Relaxed structures: Fm-3m ZrN(100) on P63/mmc Cr2AlC(0001)

10 cells of ZrN(100) on 15 of Cr2AlC(0001), with [021] along [7-5-20]; the film is strained by +1.3% and −2.5% in the plane and +0.4% along its normal. The learned potential PET-MAD placed the film on the substrate, for up to three pairs of terminations. DFT then relaxed up to 6 Å on each side of the interface, with the rest of the substrate held and the rest of the film rigid, and the same atoms of each slab alone.

The interface (30 Al, 30 C, 60 Cr, 60 N and 60 Zr atoms), relaxed in r2SCAN+rVV10:
240
Lattice="-2.8242 9.7834 0 -9.8848 -2.4459 0 0 0 38.4" pbc="T T F"
Al -9.89 -0.809 6.928
Al -7.065 -0.809 6.928
Al -4.241 -0.809 6.928
Al -8.477 1.637 6.928
Al -5.653 1.637 6.928
Al -2.829 1.637 6.928
Al -9.89 4.082 6.928
Al -7.065 4.082 6.928
Al -4.241 4.082 6.928
Al -1.417 4.082 6.928
Al -11.302 6.528 6.928
Al -8.478 6.528 6.928
Al -5.653 6.528 6.928
Al -2.829 6.528 6.928
Al -4.241 8.974 6.928
Cr -8.473 -1.628 9.104
Cr -9.885 0.818 9.104
Cr -7.061 0.818 9.104
Cr -4.237 0.818 9.104
Cr -1.412 0.818 9.104
Cr -11.297 3.264 9.104
Cr -8.473 3.264 9.104
Cr -5.649 3.264 9.104
Cr -2.824 3.264 9.104
Cr -9.885 5.71 9.104
Cr -7.061 5.71 9.104
Cr -4.237 5.71 9.104
Cr -8.473 8.156 9.104
Cr -5.649 8.156 9.104
Cr -2.824 8.156 9.104
C -8.473 0.004 10.162
C -5.649 0.004 10.162
C -2.824 0.004 10.162
C 0 0.004 10.162
C -9.885 2.45 10.162
C -7.061 2.45 10.162
C -4.236 2.45 10.162
C -1.412 2.45 10.162
C -11.297 4.895 10.162
C -8.473 4.895 10.162
C -5.649 4.895 10.162
C -2.824 4.895 10.162
C -9.885 7.341 10.162
C -7.061 7.341 10.162
C -4.236 7.341 10.162
Cr -9.884 -0.813 11.243
Cr -7.06 -0.813 11.243
Cr -4.235 -0.813 11.243
Cr -8.472 1.633 11.243
Cr -5.647 1.633 11.243
Cr -2.823 1.633 11.243
Cr -9.884 4.079 11.243
Cr -7.06 4.079 11.243
Cr -4.235 4.079 11.243
Cr -1.411 4.079 11.243
Cr -11.296 6.525 11.243
Cr -8.472 6.525 11.243
Cr -5.647 6.525 11.243
Cr -2.823 6.525 11.243
Cr -4.235 8.971 11.243
Al -9.832 0.796 13.332
Al -4.293 0.827 13.305
Al -1.358 0.841 13.29
Al -5.705 3.248 13.305
Al -11.245 3.262 13.299
Al -2.8 3.283 13.28
Al -7.116 5.693 13.313
Al -4.247 5.742 13.283
Al -8.506 8.139 13.348
Al -5.69 8.193 13.296
Al -2.768 8.175 13.294
Al -8.441 -1.643 13.373
Al -7.078 0.786 13.372
Al -8.486 3.23 13.368
Al -9.885 5.697 13.372
Cr -2.82 1.621 15.255
Cr -4.286 4.063 15.252
Cr -5.747 6.529 15.294
Cr -2.712 6.564 15.312
Cr -4.176 8.998 15.288
Cr -4.343 -0.784 15.399
Cr -7.091 4.101 15.444
Cr -1.291 4.087 15.368
Cr -9.794 -0.829 15.482
Cr -5.713 1.646 15.452
Cr -9.885 4.07 15.504
Cr -11.253 6.516 15.527
Cr -8.503 6.556 15.52
Cr -7.074 -0.804 15.6
Cr -8.472 1.605 15.556
C -4.223 7.334 16.224
C -2.834 -0.021 16.285
C -4.25 2.451 16.347
C -2.776 4.901 16.266
C -1.382 2.429 16.378
C -5.68 4.916 16.398
C -7.102 7.398 16.503
C -2.832 9.747 16.526
C -5.664 0.094 16.622
C -9.907 2.407 16.621
C -7.031 2.53 16.586
C -11.319 4.857 16.597
C -8.421 4.939 16.577
C -8.472 -0.036 16.718
C -9.857 7.326 16.69
Cr -2.83 3.276 17.218
Cr -4.212 5.717 17.172
Cr -5.588 8.146 17.3
Cr -1.52 0.797 17.401
Cr -4.098 0.871 17.485
Cr -2.984 8.085 17.541
Cr -11.419 3.178 17.63
Cr -8.466 3.319 17.558
Cr -5.502 3.36 17.591
Cr -8.494 -1.797 17.741
Cr -9.963 0.689 17.713
Cr -7.062 0.989 17.71
Cr -9.844 5.606 17.655
Cr -6.952 5.841 17.672
Cr -8.429 8.313 17.739
Zr -4.373 5.825 19.648
Zr -2.473 3.09 19.696
Zr -0.636 0.424 19.84
N -2.966 0.914 19.833
N -9.332 4.632 19.796
Zr -6.211 8.521 19.752
N -5.598 -0.886 19.913
Zr -7.869 -0.318 19.934
N -10.129 0.255 19.895
Zr -5.209 1.382 19.863
N -7.397 1.793 19.899
Zr -9.683 2.409 19.904
N -4.841 3.584 19.879
Zr -7.048 4.038 19.866
Zr -11.527 5.108 19.892
N -2.019 5.355 19.879
N -6.624 6.223 19.876
Zr -8.851 6.758 19.923
N -11.156 7.344 19.922
N -3.833 8.004 19.885
N -0.682 0.429 22.131
N -5.184 1.391 22.145
N -2.529 3.126 22.112
N -4.332 5.794 22.11
N -6.163 8.481 22.108
Zr -5.58 -0.821 22.194
N -7.868 -0.312 22.172
Zr -10.166 0.198 22.182
Zr -2.922 0.914 22.175
Zr -7.449 1.882 22.182
N -9.714 2.384 22.16
Zr -4.751 3.609 22.166
N -7.014 4.081 22.157
Zr -9.277 4.575 22.16
N -11.55 5.074 22.156
Zr -2.103 5.312 22.168
Zr -6.572 6.28 22.171
N -8.86 6.78 22.174
Zr -11.141 7.283 22.199
Zr -3.938 7.99 22.173
N -5.614 -0.803 24.462
Zr -7.873 -0.314 24.462
N -10.133 0.176 24.462
Zr -0.672 0.42 24.462
N -2.931 0.909 24.462
Zr -5.19 1.399 24.462
N -7.45 1.888 24.462
Zr -9.709 2.377 24.462
Zr -2.507 3.111 24.462
N -4.767 3.6 24.462
Zr -7.026 4.089 24.462
N -9.286 4.578 24.462
Zr -11.545 5.067 24.462
N -2.084 5.312 24.462
Zr -4.343 5.801 24.462
N -6.603 6.29 24.462
Zr -8.862 6.779 24.462
N -11.121 7.269 24.462
N -3.92 8.002 24.462
Zr -6.179 8.492 24.462
Zr -5.614 -0.803 26.761
N -7.873 -0.314 26.761
Zr -10.133 0.176 26.761
N -0.672 0.42 26.761
Zr -2.931 0.909 26.761
N -5.19 1.399 26.761
Zr -7.45 1.888 26.761
N -9.709 2.377 26.761
N -2.507 3.111 26.761
Zr -4.767 3.6 26.761
N -7.026 4.089 26.761
Zr -9.286 4.578 26.761
N -11.545 5.067 26.761
Zr -2.084 5.312 26.761
N -4.343 5.801 26.761
Zr -6.603 6.29 26.761
N -8.862 6.779 26.761
Zr -11.121 7.269 26.761
Zr -3.92 8.002 26.761
N -6.179 8.492 26.761
Zr -7.875 -0.315 29.042
Zr -0.673 0.419 29.042
Zr -5.191 1.397 29.042
Zr -9.71 2.375 29.042
Zr -2.509 3.109 29.042
Zr -7.027 4.088 29.042
Zr -11.546 5.066 29.042
Zr -4.344 5.8 29.042
Zr -8.863 6.778 29.042
Zr -6.18 8.49 29.042
N -5.614 -0.804 29.074
N -10.133 0.175 29.074
N -2.931 0.908 29.074
N -7.45 1.887 29.074
N -4.767 3.599 29.074
N -9.285 4.577 29.074
N -2.084 5.311 29.074
N -6.602 6.289 29.074
N -11.121 7.268 29.074
N -3.919 8.001 29.074
Zr -5.614 -0.802 31.232
Zr -10.133 0.176 31.232
Zr -2.931 0.91 31.232
Zr -7.45 1.888 31.232
Zr -4.767 3.6 31.232
Zr -9.286 4.579 31.232
Zr -2.084 5.312 31.232
Zr -6.603 6.291 31.232
Zr -11.121 7.269 31.232
Zr -3.92 8.003 31.232
N -7.872 -0.313 31.438
N -0.671 0.42 31.438
N -5.189 1.399 31.438
N -9.708 2.377 31.438
N -2.506 3.111 31.438
N -7.025 4.089 31.438
N -11.544 5.068 31.438
N -4.342 5.801 31.438
N -8.861 6.78 31.438
N -6.178 8.492 31.438

The strained slab of Fm-3m ZrN(100) alone (60 N and 60 Zr atoms), relaxed in r2SCAN+rVV10:
120
Lattice="-2.8242 9.7834 0 -9.8848 -2.4459 0 0 0 25.6" pbc="T T F"
N -5.643 -0.809 7.015
N -10.162 0.169 7.015
N -2.96 0.903 7.014
N -7.479 1.881 7.015
N -4.796 3.593 7.015
N -9.315 4.572 7.015
N -2.113 5.305 7.015
N -6.631 6.284 7.015
N -11.15 7.262 7.015
N -3.949 7.996 7.015
Zr -7.902 -0.32 7.191
Zr -0.701 0.414 7.191
Zr -5.22 1.392 7.191
Zr -9.738 2.37 7.191
Zr -2.537 3.104 7.191
Zr -7.055 4.082 7.191
Zr -11.574 5.061 7.191
Zr -4.373 5.795 7.191
Zr -8.891 6.773 7.191
Zr -6.208 8.485 7.191
Zr -5.643 -0.809 9.385
N -7.903 -0.32 9.354
Zr -10.162 0.169 9.385
N -0.701 0.414 9.354
Zr -2.96 0.903 9.385
N -5.219 1.392 9.354
Zr -7.479 1.881 9.385
N -9.738 2.37 9.354
N -2.536 3.104 9.354
Zr -4.796 3.593 9.385
N -7.055 4.082 9.354
Zr -9.315 4.572 9.385
N -11.574 5.061 9.354
Zr -2.113 5.305 9.385
N -4.372 5.795 9.354
Zr -6.632 6.284 9.385
N -8.891 6.773 9.354
Zr -11.15 7.262 9.385
Zr -3.948 7.996 9.385
N -6.208 8.485 9.354
N -5.643 -0.809 11.652
Zr -7.902 -0.32 11.652
N -10.162 0.169 11.652
Zr -0.701 0.414 11.652
N -2.96 0.903 11.652
Zr -5.219 1.392 11.652
N -7.479 1.881 11.652
Zr -9.738 2.37 11.652
Zr -2.536 3.104 11.652
N -4.796 3.593 11.652
Zr -7.055 4.082 11.652
N -9.314 4.572 11.652
Zr -11.574 5.061 11.652
N -2.113 5.305 11.652
Zr -4.372 5.795 11.652
N -6.631 6.284 11.652
Zr -8.891 6.773 11.652
N -11.15 7.262 11.652
N -3.948 7.996 11.652
Zr -6.208 8.485 11.652
Zr -5.643 -0.809 13.951
N -7.902 -0.32 13.951
Zr -10.162 0.169 13.951
N -0.701 0.414 13.951
Zr -2.96 0.903 13.951
N -5.219 1.392 13.951
Zr -7.479 1.881 13.951
N -9.738 2.37 13.951
N -2.536 3.104 13.951
Zr -4.796 3.593 13.951
N -7.055 4.082 13.951
Zr -9.314 4.572 13.951
N -11.574 5.061 13.951
Zr -2.113 5.305 13.951
N -4.372 5.795 13.951
Zr -6.631 6.284 13.951
N -8.891 6.773 13.951
Zr -11.15 7.262 13.951
Zr -3.948 7.996 13.951
N -6.208 8.485 13.951
Zr -7.903 -0.322 16.232
Zr -0.702 0.412 16.232
Zr -5.22 1.391 16.232
Zr -9.739 2.369 16.232
Zr -2.537 3.103 16.232
Zr -7.056 4.081 16.232
Zr -11.575 5.059 16.232
Zr -4.373 5.793 16.232
Zr -8.892 6.771 16.232
Zr -6.209 8.483 16.232
N -5.643 -0.81 16.265
N -10.162 0.168 16.265
N -2.96 0.902 16.265
N -7.479 1.88 16.265
N -4.796 3.592 16.265
N -9.314 4.571 16.265
N -2.113 5.304 16.265
N -6.631 6.283 16.265
N -11.15 7.261 16.265
N -3.948 7.995 16.265
Zr -5.643 -0.809 18.422
Zr -10.162 0.17 18.422
Zr -2.96 0.903 18.422
Zr -7.479 1.882 18.422
Zr -4.796 3.594 18.422
Zr -9.315 4.572 18.422
Zr -2.113 5.306 18.422
Zr -6.631 6.284 18.422
Zr -11.15 7.263 18.422
Zr -3.949 7.996 18.422
N -7.901 -0.32 18.628
N -0.7 0.414 18.628
N -5.218 1.392 18.628
N -9.737 2.371 18.628
N -2.535 3.104 18.628
N -7.054 4.083 18.628
N -11.573 5.061 18.628
N -4.371 5.795 18.628
N -8.89 6.773 18.628
N -6.207 8.485 18.628

The interface (30 Al, 30 C, 60 Cr, 60 N and 60 Zr atoms), relaxed in r2SCAN+rVV10:
240
Lattice="-2.8242 9.7834 0 -9.8848 -2.4459 0 0 0 38.4" pbc="T T F"
Cr -9.883 -0.815 6.651
Cr -7.058 -0.815 6.651
Cr -4.234 -0.815 6.651
Cr -8.47 1.631 6.651
Cr -5.646 1.631 6.651
Cr -2.822 1.631 6.651
Cr -9.883 4.077 6.651
Cr -7.058 4.077 6.651
Cr -4.234 4.077 6.651
Cr -1.41 4.077 6.651
Cr -11.295 6.523 6.651
Cr -8.47 6.523 6.651
Cr -5.646 6.523 6.651
Cr -2.822 6.523 6.651
Cr -4.234 8.968 6.651
C -9.883 -2.445 7.662
C -8.471 0.001 7.662
C -5.647 0.001 7.662
C -2.823 0.001 7.662
C -9.883 2.447 7.662
C -7.059 2.447 7.662
C -4.235 2.447 7.662
C -1.411 2.447 7.662
C -11.295 4.893 7.662
C -8.471 4.893 7.662
C -5.647 4.893 7.662
C -2.823 4.893 7.662
C -9.883 7.339 7.662
C -7.059 7.339 7.662
C -4.235 7.339 7.662
Cr -8.469 -1.629 8.757
Cr -9.881 0.817 8.757
Cr -7.057 0.817 8.757
Cr -4.232 0.817 8.757
Cr -1.408 0.817 8.757
Cr -11.293 3.262 8.757
Cr -8.469 3.262 8.757
Cr -5.645 3.262 8.757
Cr -2.82 3.262 8.757
Cr -9.881 5.708 8.757
Cr -7.057 5.708 8.757
Cr -4.232 5.708 8.757
Cr -8.469 8.154 8.757
Cr -5.645 8.154 8.757
Cr -2.82 8.154 8.757
Al -9.885 -0.815 10.856
Al -7.061 -0.815 10.856
Al -4.236 -0.815 10.856
Al -8.473 1.631 10.856
Al -5.649 1.631 10.856
Al -2.824 1.631 10.856
Al -9.885 4.076 10.856
Al -7.061 4.076 10.856
Al -4.236 4.076 10.856
Al -1.412 4.076 10.856
Al -11.297 6.522 10.856
Al -8.473 6.522 10.856
Al -5.649 6.522 10.856
Al -2.824 6.522 10.856
Al -4.236 8.968 10.856
Cr -8.466 -1.631 12.922
Cr -9.881 0.812 12.924
Cr -7.053 0.81 12.948
Cr -1.418 0.813 12.937
Cr -11.302 3.258 12.917
Cr -8.465 3.251 12.932
Cr -2.831 3.257 12.939
Cr -9.877 5.702 12.918
Cr -7.053 5.702 12.943
Cr -4.244 5.71 12.942
Cr -8.464 8.152 12.946
Cr -2.833 8.154 12.923
Cr -4.234 0.815 12.96
Cr -5.644 3.254 12.953
Cr -5.651 8.16 12.954
C -9.884 -2.444 13.988
C -8.474 -0.006 13.998
C -5.648 -0.003 14.029
C -2.821 0.004 14.031
C -9.891 2.442 13.985
C -7.06 2.436 14.02
C -4.235 2.447 14.031
C -1.413 2.445 13.994
C -11.302 4.892 13.974
C -8.471 4.878 13.995
C -5.65 4.891 14.021
C -2.829 4.893 13.996
C -9.884 7.327 13.991
C -7.061 7.338 14.019
C -4.24 7.342 14.011
Cr -9.888 -0.816 15.041
Cr -9.9 4.071 15.039
Cr -1.416 4.076 15.037
Cr -11.301 6.516 15.031
Cr -2.822 6.526 15.046
Cr -7.074 -0.834 15.073
Cr -4.237 -0.813 15.094
Cr -8.492 1.622 15.069
Cr -5.651 1.627 15.095
Cr -2.809 1.644 15.091
Cr -7.066 4.065 15.076
Cr -4.232 4.091 15.084
Cr -8.48 6.503 15.059
Cr -5.653 6.531 15.083
Cr -4.217 8.974 15.08
Al -7.121 0.764 17.108
Al -8.54 3.251 17.09
Al -9.908 5.694 17.104
Al -7.054 5.692 17.137
Al -8.488 8.087 17.111
Al -8.512 -1.673 17.173
Al -9.954 0.79 17.195
Al -4.175 0.845 17.203
Al -1.396 0.816 17.195
Al -11.328 3.215 17.154
Al -5.606 3.287 17.181
Al -2.845 3.289 17.187
Al -4.248 5.741 17.182
Al -2.783 8.118 17.177
Al -5.61 8.179 17.197
Zr -9.825 -0.921 19.845
Zr -1.733 4.181 19.877
Zr -10.857 6.215 19.869
Zr -3.561 6.892 19.909
Zr -2.576 -0.172 19.959
Zr -4.396 2.502 19.958
Zr -8.993 3.517 20.02
Zr -6.215 5.154 19.966
Zr -8.08 7.835 20.045
Zr -7.124 0.782 20.079
N -7.512 -1.402 20.214
N -4.875 0.277 20.174
N -9.327 1.285 20.201
N -2.195 2.003 20.214
N -6.707 2.984 20.187
N -11.188 3.975 20.174
N -4.006 4.677 20.209
N -8.527 5.69 20.21
N -5.855 7.362 20.19
N -3.203 9.114 20.203
N -9.802 -0.927 22.32
N -2.594 -0.196 22.325
N -7.12 0.784 22.341
N -4.425 2.495 22.328
N -8.954 3.473 22.327
N -1.748 4.215 22.317
N -6.261 5.186 22.327
N -10.793 6.159 22.323
N -3.583 6.9 22.314
N -8.103 7.878 22.334
Zr -7.562 -1.427 22.386
Zr -4.838 0.294 22.383
Zr -9.398 1.268 22.378
Zr -2.161 2.009 22.384
Zr -6.683 2.992 22.388
Zr -11.227 3.972 22.366
Zr -3.984 4.694 22.377
Zr -8.54 5.678 22.386
Zr -5.82 7.381 22.373
Zr -3.164 9.107 22.371
N -7.539 -1.418 24.691
Zr -9.798 -0.928 24.691
Zr -2.596 -0.195 24.691
N -4.856 0.294 24.691
Zr -7.115 0.784 24.691
N -9.374 1.273 24.691
N -2.172 2.007 24.691
Zr -4.432 2.496 24.691
N -6.691 2.985 24.691
Zr -8.951 3.474 24.691
N -11.21 3.963 24.691
Zr -1.749 4.208 24.691
N -4.008 4.697 24.691
Zr -6.268 5.186 24.691
N -8.527 5.675 24.691
Zr -10.786 6.165 24.691
Zr -3.585 6.898 24.691
N -5.844 7.387 24.691
Zr -8.103 7.877 24.691
N -3.161 9.1 24.691
Zr -7.539 -1.418 26.99
N -9.798 -0.928 26.99
N -2.596 -0.195 26.99
Zr -4.856 0.294 26.99
N -7.115 0.784 26.99
Zr -9.374 1.273 26.99
Zr -2.172 2.007 26.99
N -4.432 2.496 26.99
Zr -6.691 2.985 26.99
N -8.951 3.474 26.99
Zr -11.21 3.963 26.99
N -1.749 4.208 26.99
Zr -4.008 4.697 26.99
N -6.268 5.186 26.99
Zr -8.527 5.675 26.99
N -10.786 6.165 26.99
N -3.585 6.898 26.99
Zr -5.844 7.387 26.99
N -8.103 7.877 26.99
Zr -3.161 9.1 26.99
N -7.538 -1.419 29.303
Zr -9.799 -0.93 29.271
Zr -2.597 -0.196 29.271
N -4.855 0.293 29.303
Zr -7.116 0.782 29.271
N -9.374 1.272 29.303
N -2.172 2.005 29.303
Zr -4.433 2.494 29.271
N -6.691 2.984 29.303
Zr -8.952 3.473 29.271
N -11.21 3.962 29.303
Zr -1.75 4.206 29.271
N -4.008 4.696 29.303
Zr -6.269 5.185 29.271
N -8.527 5.674 29.303
Zr -10.787 6.163 29.271
Zr -3.586 6.897 29.271
N -5.844 7.386 29.303
Zr -8.104 7.875 29.271
N -3.161 9.098 29.303
Zr -7.539 -1.417 31.461
Zr -4.856 0.295 31.461
Zr -9.374 1.273 31.461
Zr -2.173 2.007 31.461
Zr -6.691 2.986 31.461
Zr -11.21 3.964 31.461
Zr -4.008 4.698 31.461
Zr -8.527 5.676 31.461
Zr -5.844 7.388 31.461
Zr -3.161 9.1 31.461
N -9.797 -0.928 31.667
N -2.595 -0.194 31.667
N -7.114 0.784 31.667
N -4.431 2.496 31.667
N -8.95 3.474 31.667
N -1.748 4.208 31.667
N -6.267 5.186 31.667
N -10.785 6.165 31.667
N -3.584 6.899 31.667
N -8.102 7.877 31.667
